Relaxed structures: Fm-3m AgCl(110) on Pnma CaSnO3(100)

2 cells of AgCl(110) on 1 of CaSnO3(100), with [001] along [001]; the film is strained by +1.3% and +0.1% in the plane and −1.2% along its normal. The learned potential PET-MAD placed the film on the substrate, for up to three pairs of terminations. DFT then relaxed up to 6 Å on each side of the interface, with the rest of the substrate held and the rest of the film rigid, and the same atoms of each slab alone.

The interface (24 Ag, 14 Ca, 24 Cl, 42 O and 14 Sn atoms), relaxed in r2SCAN+rVV10:
118
Lattice="5.5101 0 0 0 7.8854 0 0 0 56" pbc="T T F"
O 3.823 0.141 7.023
O 3.823 3.803 7.023
O 0.665 1.971 7.682
Ca 2.985 5.915 7.659
Ca 2.873 1.973 8.043
Sn 5.473 0.09 8.067
Sn 5.473 3.852 8.067
O 5.249 5.913 8.109
O 1.73 4.329 9.011
O 1.729 7.498 9.012
O 4.532 0.382 9.824
O 4.531 3.558 9.822
O 2.195 1.971 10.534
Ca 0.1 5.914 10.511
Sn 2.762 0.019 10.782
Sn 2.761 3.922 10.783
O 3.309 5.913 10.947
Ca 5.467 1.971 11.177
O 1.115 4.371 11.953
O 1.115 7.458 11.954
O 3.842 0.425 12.507
O 3.842 3.517 12.507
Ca 2.678 5.914 13.342
O 0.57 1.971 13.43
Sn 0 0 13.648
Sn 0 3.943 13.648
O 4.94 5.914 13.866
Ca 2.832 1.971 13.954
O 1.668 4.368 14.789
O 1.668 7.46 14.789
O 4.423 0.425 15.348
O 4.423 3.517 15.348
Ca 0.077 5.914 16.183
O 2.185 1.971 16.272
Sn 2.755 0 16.489
Sn 2.755 3.943 16.489
O 3.325 5.914 16.707
Ca 5.433 1.971 16.795
O 1.087 4.368 17.63
O 1.087 7.46 17.63
O 3.842 0.425 18.19
O 3.842 3.517 18.19
Ca 2.678 5.914 19.025
O 0.57 1.971 19.113
Sn 0 0 19.331
Sn 0 3.943 19.331
O 4.94 5.914 19.548
Ca 2.832 1.971 19.637
O 1.668 4.368 20.472
O 1.668 7.46 20.472
O 4.407 0.426 21.031
O 4.409 3.518 21.033
Ca 0.057 5.916 21.828
O 2.195 1.973 21.974
Sn 2.75 3.946 22.183
Sn 2.749 7.883 22.185
O 3.309 5.915 22.419
Ca 5.427 1.97 22.473
O 1.018 4.332 23.202
O 1.013 7.504 23.2
O 3.79 0.434 23.94
O 3.789 3.521 23.947
O 0.393 1.971 24.832
Ca 2.662 5.901 24.767
Sn 0.01 4.001 24.938
Sn 0.004 7.832 24.938
O 4.895 5.917 25.141
Ca 2.648 1.976 25.413
O 1.713 4.138 25.941
O 1.724 7.69 25.923
Cl 4.421 0.232 27.436
Cl 4.372 3.755 27.454
Ag 1.684 7.157 27.958
Ag 1.551 4.304 28.097
Ag 4.816 5.933 29.107
Cl 1.87 1.936 29.471
Ag 4.638 1.963 29.549
Cl 2.197 5.918 29.977
Cl 4.812 3.965 31.422
Cl 4.81 7.859 31.439
Ag 2.047 3.777 31.547
Ag 2.044 0.133 31.567
Cl 2.054 1.96 33.436
Ag 4.809 1.96 33.436
Cl 2.054 5.903 33.436
Ag 4.809 5.903 33.436
Ag 2.054 3.932 35.357
Cl 4.809 3.932 35.357
Ag 2.054 7.874 35.357
Cl 4.809 7.874 35.357
Cl 2.054 1.96 37.278
Ag 4.809 1.96 37.278
Cl 2.054 5.903 37.278
Ag 4.809 5.903 37.278
Ag 2.054 3.932 39.2
Cl 4.809 3.932 39.2
Ag 2.054 7.874 39.2
Cl 4.809 7.874 39.2
Cl 2.054 1.96 41.121
Ag 4.809 1.96 41.121
Cl 2.054 5.903 41.121
Ag 4.809 5.903 41.121
Ag 2.054 3.932 43.042
Cl 4.809 3.932 43.042
Ag 2.054 7.874 43.042
Cl 4.809 7.874 43.042
Ag 4.794 1.953 44.917
Ag 4.794 5.895 44.917
Cl 2.052 1.962 45.006
Cl 2.052 5.905 45.006
Cl 4.83 3.926 46.836
Cl 4.83 7.869 46.836
Ag 2.077 3.923 47.07
Ag 2.077 7.866 47.07
Ag 4.854 1.95 48.597
Ag 4.854 5.893 48.597
Cl 2.087 1.956 48.931
Cl 2.087 5.898 48.931

The strained slab of Fm-3m AgCl(110) alone (24 Ag and 24 Cl atoms), relaxed in r2SCAN+rVV10:
48
Lattice="5.5101 0 0 0 7.8854 0 0 0 34.56" pbc="T T F"
Cl 4.219 3.933 6.613
Cl 5.302 7.883 6.63
Ag 2.808 0.005 7.173
Ag 1.184 3.942 7.188
Ag 4.761 1.973 8.419
Ag 4.762 5.911 8.408
Cl 2.011 1.976 8.736
Cl 2.014 5.915 8.731
Cl 4.726 0.016 10.516
Cl 4.808 3.961 10.513
Ag 1.954 0.006 10.634
Ag 2.063 3.952 10.639
Cl 2.028 1.987 12.495
Ag 4.783 1.987 12.495
Cl 2.028 5.929 12.495
Ag 4.783 5.929 12.495
Ag 2.028 0.015 14.416
Cl 4.783 0.015 14.416
Ag 2.028 3.958 14.416
Cl 4.783 3.958 14.416
Cl 2.028 1.987 16.337
Ag 4.783 1.987 16.337
Cl 2.028 5.929 16.337
Ag 4.783 5.929 16.337
Ag 2.028 0.015 18.259
Cl 4.783 0.015 18.259
Ag 2.028 3.958 18.259
Cl 4.783 3.958 18.259
Cl 2.028 1.987 20.18
Ag 4.783 1.987 20.18
Cl 2.028 5.929 20.18
Ag 4.783 5.929 20.18
Ag 2.028 0.015 22.101
Cl 4.783 0.015 22.101
Ag 2.028 3.958 22.101
Cl 4.783 3.958 22.101
Ag 4.768 1.979 23.976
Ag 4.768 5.921 23.976
Cl 2.026 1.988 24.065
Cl 2.026 5.931 24.065
Cl 4.803 0.009 25.895
Cl 4.803 3.952 25.895
Ag 2.051 0.007 26.129
Ag 2.051 3.95 26.129
Ag 4.828 1.976 27.656
Ag 4.828 5.919 27.656
Cl 2.061 1.982 27.99
Cl 2.061 5.925 27.99
